Relaxed structures: Pmc21 ScAlN2(110) [wurtzite (10-10)] on Cmcm Sr2Ta2O7(010)

2 cells of ScAlN2(110) on 3 of Sr2Ta2O7(010), with [1-10] along [10-1]; the film is strained by +2.3% and −1.5% in the plane and −0.8% along its normal. The learned potential PET-MAD placed the film on the substrate, for up to three pairs of terminations. DFT then relaxed up to 6 Å on each side of the interface, with the rest of the substrate held and the rest of the film rigid, and the same atoms of each slab alone.

The interface (28 Al, 56 N, 84 O, 28 Sc, 24 Sr and 24 Ta atoms), relaxed in r2SCAN+rVV10:
244
Lattice="3.9549 5.6893 0 -7.9098 5.6893 0 0 0 60.48" pbc="T T F"
O -1.976 2.858 7.812
O 1.979 2.858 7.812
O -5.932 5.657 7.824
O -1.977 5.657 7.824
O 1.978 5.657 7.824
O -1.976 8.547 7.812
Sr -3.955 4.257 8.318
Sr 0 4.257 8.318
Sr -3.955 9.946 8.318
Ta -5.931 7.107 8.931
Ta -1.976 7.107 8.931
Ta 1.979 7.107 8.931
O 0 1.422 9.294
O -3.955 7.112 9.294
O 0 7.112 9.294
O -1.98 2.824 10.653
O -5.933 5.72 10.661
O -1.978 5.72 10.661
O 1.977 5.72 10.661
O -5.935 8.513 10.653
O -1.98 8.513 10.653
Sr 0.005 1.424 11.897
Ta -5.928 4.268 11.885
Ta -1.973 4.268 11.885
Ta 1.982 4.268 11.885
Sr -3.95 7.113 11.897
Sr 0.005 7.113 11.897
O -3.955 4.267 12.094
O 0 4.267 12.094
O -3.955 9.956 12.094
O -1.977 2.845 13.375
O 1.977 2.845 13.375
O -5.932 5.689 13.375
O -1.977 5.689 13.375
O 1.977 5.689 13.375
O -1.977 8.534 13.375
O 0 1.422 14.656
O -3.955 7.112 14.656
O 0 7.112 14.656
Sr -3.955 4.267 14.83
Sr 0 4.267 14.83
Sr -3.955 9.956 14.83
Ta -1.977 1.422 14.872
Ta -5.932 7.112 14.872
Ta -1.977 7.112 14.872
O -1.977 2.893 16.08
O 1.977 2.893 16.08
O -5.932 5.641 16.08
O -1.977 5.641 16.08
O 1.977 5.641 16.08
O -1.977 8.582 16.08
O -3.955 4.267 17.439
O 0 4.267 17.439
O -3.955 9.956 17.439
Ta -5.932 4.267 17.726
Ta -1.977 4.267 17.726
Ta 1.977 4.267 17.726
O -1.977 2.907 18.997
O 1.977 2.907 18.997
O -5.932 5.627 18.997
O -1.977 5.627 18.997
O 1.977 5.627 18.997
O -1.977 8.596 18.997
Sr 0 1.422 19.163
Sr -3.955 7.112 19.163
Sr 0 7.112 19.163
Sr -5.932 4.267 21.179
Sr -1.977 4.267 21.179
Sr 1.977 4.267 21.179
O 0 0.062 21.345
O 0 2.783 21.345
O -3.955 5.751 21.345
O 0 5.751 21.345
O -3.955 8.472 21.345
O 0 8.472 21.345
Ta 0 1.422 22.617
Ta -3.955 7.112 22.617
Ta 0 7.112 22.617
O -1.977 1.422 22.903
O -5.932 7.112 22.903
O -1.977 7.112 22.903
O 0 0.048 24.263
O 0 2.796 24.263
O -3.955 5.737 24.263
O 0 5.737 24.263
O -3.955 8.486 24.263
O 0 8.486 24.263
Sr -1.977 1.422 25.513
Ta -3.955 4.267 25.471
Ta 0 4.267 25.471
Sr -5.932 7.112 25.513
Sr -1.977 7.112 25.513
Ta -3.955 9.956 25.471
O -5.932 4.267 25.686
O -1.977 4.267 25.686
O 1.977 4.267 25.686
O 0 0 26.968
O -3.955 2.845 26.968
O 0 2.845 26.968
O -3.955 5.689 26.968
O 0 5.689 26.968
O -3.955 8.534 26.968
O -5.941 7.131 28.182
O -1.994 7.128 28.338
O 2.002 7.087 28.262
Ta 0.008 1.438 28.449
Sr -1.955 4.269 28.421
Ta -3.977 7.087 28.437
Sr -1.974 9.915 28.418
Sr 1.965 4.306 28.46
Ta 0.016 7.114 28.479
O -3.873 2.924 29.621
O 0.112 2.91 29.643
O -4.15 5.636 29.629
O -7.759 5.666 29.726
O 0.032 5.677 29.692
O -4.134 8.505 29.765
O -1.998 4.531 30.903
O -1.974 9.52 31.03
O 1.972 4.475 31.144
Ta -3.925 4.208 31.334
Ta -0.082 4.35 31.425
Sr -5.988 7.272 31.446
Ta -3.913 9.919 31.37
Sr -2.136 7.18 32.19
O -0.151 2.764 32.275
O -4.198 5.734 32.29
O -3.513 2.861 32.531
O -7.38 5.588 32.514
O -4.257 8.639 32.687
O -0.297 5.607 32.784
Sr 2.143 6.567 32.848
N 1.684 4.397 34.519
N -2.108 7.133 34.544
Sc -3.04 3.19 34.614
Sc -6.666 5.729 34.599
Al -4.844 8.896 34.611
Al -0.728 5.907 34.697
N -0.439 1.167 34.893
N -4.633 4.296 34.985
Sc 0.299 3.04 35.376
N 0.643 6.955 35.382
N -5.415 7.288 35.417
N -3.443 9.697 35.447
N -1.474 4.353 35.457
Sc -3.653 6.051 35.457
Al -1.883 8.681 35.571
Al 2.161 5.822 35.651
N 0.684 2.922 37.41
Al -1.798 4.557 37.385
N -3.246 5.769 37.443
Sc 0.211 7.264 37.412
Al -5.766 7.428 37.374
Sc -3.744 10.089 37.443
N 2.377 5.593 37.505
N -1.586 8.439 37.459
Sc -0.682 1.676 38.307
N -2.444 2.984 38.337
Sc -4.641 4.525 38.289
Al 1.103 4.473 38.348
N -0.462 5.516 38.26
N -6.391 5.84 38.327
N -4.424 8.347 38.274
Al -2.839 7.325 38.357
N 1.401 4.244 40.224
Sc -0.772 5.858 40.248
N -2.554 7.089 40.224
Sc -4.726 8.703 40.248
N -0.287 1.504 40.321
Al -2.77 3.157 40.261
N -4.242 4.348 40.321
Al -6.724 6.002 40.261
N -1.428 4.116 41.133
N -5.383 6.961 41.133
Al 0.158 3.102 41.188
Al -3.797 5.946 41.188
Sc 2.276 5.965 41.202
N 0.531 7.28 41.222
Sc -1.678 8.81 41.202
N -3.424 10.124 41.222
N 0.453 2.88 43.098
Sc -1.72 4.494 43.122
N -3.502 5.725 43.098
Sc -5.675 7.339 43.122
Al 0.237 7.482 43.135
Al -3.718 10.327 43.135
N 2.719 5.829 43.194
N -1.235 8.674 43.194
N -2.376 2.752 44.006
N -6.331 5.597 44.006
Al -0.79 1.738 44.062
Al -4.745 4.582 44.062
Sc 1.328 4.601 44.076
N -0.417 5.916 44.095
Sc -2.627 7.446 44.076
N -4.372 8.761 44.095
N -0.495 1.516 45.971
Sc -2.668 3.13 45.995
N -4.45 4.361 45.971
Sc -6.623 5.975 45.995
Al -0.711 6.119 46.008
Al -4.666 8.963 46.008
N 1.771 4.465 46.067
N -2.184 7.31 46.067
Sc 0.38 3.237 46.949
Sc -3.575 6.082 46.949
Al 2.217 6.063 46.935
N 0.631 7.078 46.88
Al -1.738 8.908 46.935
N -3.324 9.922 46.88
N -1.365 4.552 46.968
N -5.32 7.397 46.968
N 2.504 5.82 48.832
N -1.451 8.665 48.832
Al -1.661 4.731 48.879
Sc 0.335 7.428 48.877
Al -5.616 7.575 48.879
Sc -3.62 10.273 48.877
N 0.806 3.071 48.952
N -3.149 5.916 48.952
Sc -0.59 1.822 49.778
N -2.297 3.159 49.806
Sc -4.545 4.666 49.778
Al 1.256 4.698 49.765
N -0.334 5.693 49.76
N -6.252 6.003 49.806
Al -2.699 7.543 49.765
N -4.288 8.538 49.76
N 1.569 4.48 51.688
N -2.386 7.324 51.688
N -0.145 1.637 51.81
Al -2.589 3.32 51.777
N -4.1 4.482 51.81
Sc -0.63 6.042 51.789
Al -6.544 6.165 51.777
Sc -4.585 8.887 51.789
Al 0.21 3.362 52.277
Al -3.745 6.207 52.277
N 0.776 7.387 52.541
N -3.178 10.232 52.541
N -1.263 4.293 52.639
N -5.218 7.137 52.639
Sc 2.365 6.178 52.704
Sc -1.59 9.022 52.704

The strained slab of Pmc21 ScAlN2(110) [wurtzite (10-10)] alone (28 Al, 56 N and 28 Sc atoms), relaxed in r2SCAN+rVV10:
112
Lattice="3.9549 5.6893 0 -7.9098 5.6893 0 0 0 32" pbc="T T F"
Sc -2.85 3.007 6.901
Sc -6.805 5.852 6.901
N 1.654 4.259 6.985
N -2.301 7.104 6.985
N -0.535 1.267 7.068
N -4.49 4.112 7.068
Al -0.944 5.998 7.32
Al -4.899 8.843 7.32
Sc 0.234 3.056 7.814
Sc -3.721 5.901 7.814
Al 2.104 5.853 7.83
N 0.544 6.928 7.792
Al -1.851 8.698 7.83
N -3.411 9.773 7.792
N -1.524 4.328 7.906
N -5.479 7.173 7.906
N 0.668 2.902 9.846
Al -1.834 4.551 9.831
N 2.369 5.625 9.795
N -3.287 5.747 9.846
Sc 0.211 7.283 9.816
Al -5.789 7.396 9.831
N -1.586 8.469 9.795
Sc -3.744 10.127 9.816
Sc -0.712 1.671 10.717
Sc -4.667 4.515 10.717
Al 1.112 4.493 10.717
N -0.474 5.529 10.653
Al -2.843 7.337 10.717
N -4.428 8.374 10.653
N -2.454 2.983 10.763
N -6.409 5.828 10.763
N 1.395 4.257 12.627
N -2.56 7.101 12.627
N -0.294 1.516 12.723
Al -2.776 3.17 12.663
N -4.248 4.361 12.723
Sc -0.778 5.871 12.65
Al -6.731 6.014 12.663
Sc -4.733 8.715 12.65
N -1.434 4.129 13.535
N -5.389 6.973 13.535
Al 0.152 3.114 13.59
Al -3.803 5.959 13.59
Sc 2.27 5.978 13.604
N 0.525 7.292 13.623
Sc -1.685 8.822 13.604
N -3.43 10.137 13.623
N 0.447 2.893 15.5
Sc -1.726 4.507 15.524
N -3.508 5.738 15.5
Sc -5.681 7.351 15.524
Al 0.231 7.495 15.537
Al -3.724 10.34 15.537
N 2.713 5.842 15.596
N -1.242 8.686 15.596
N -2.382 2.765 16.408
N -6.337 5.609 16.408
Al -0.796 1.75 16.464
Al -4.751 4.595 16.464
Sc 1.322 4.614 16.477
N -0.423 5.929 16.497
Sc -2.633 7.459 16.477
N -4.378 8.773 16.497
N -0.501 1.529 18.373
Sc -2.674 3.143 18.397
N -4.456 4.374 18.373
Sc -6.629 5.988 18.397
Al -0.717 6.131 18.41
Al -4.672 8.976 18.41
N 1.765 4.478 18.469
N -2.19 7.322 18.469
Al 2.211 6.076 19.337
N 0.625 7.09 19.282
Al -1.744 8.921 19.337
N -3.33 9.935 19.282
Sc 0.374 3.25 19.351
N -1.371 4.565 19.37
Sc -3.581 6.095 19.351
N -5.326 7.409 19.37
N 2.498 5.833 21.234
N -1.457 8.678 21.234
Al -1.667 4.743 21.281
Sc 0.329 7.441 21.279
Al -5.622 7.588 21.281
Sc -3.626 10.286 21.279
N 0.8 3.084 21.353
N -3.155 5.929 21.353
Sc -0.596 1.834 22.18
N -2.303 3.171 22.208
Sc -4.551 4.679 22.18
Al 1.25 4.711 22.167
N -0.34 5.706 22.162
N -6.258 6.016 22.208
Al -2.705 7.556 22.167
N -4.295 8.55 22.162
N 1.563 4.492 24.09
N -2.392 7.337 24.09
N -0.151 1.65 24.212
Al -2.596 3.333 24.179
N -4.106 4.495 24.212
Sc -0.636 6.055 24.191
Al -6.55 6.177 24.179
Sc -4.591 8.899 24.191
Al 0.204 3.375 24.679
Al -3.751 6.22 24.679
N 0.77 7.4 24.943
N -3.184 10.245 24.943
N -1.269 4.305 25.041
N -5.224 7.15 25.041
Sc 2.358 6.19 25.106
Sc -1.596 9.035 25.106
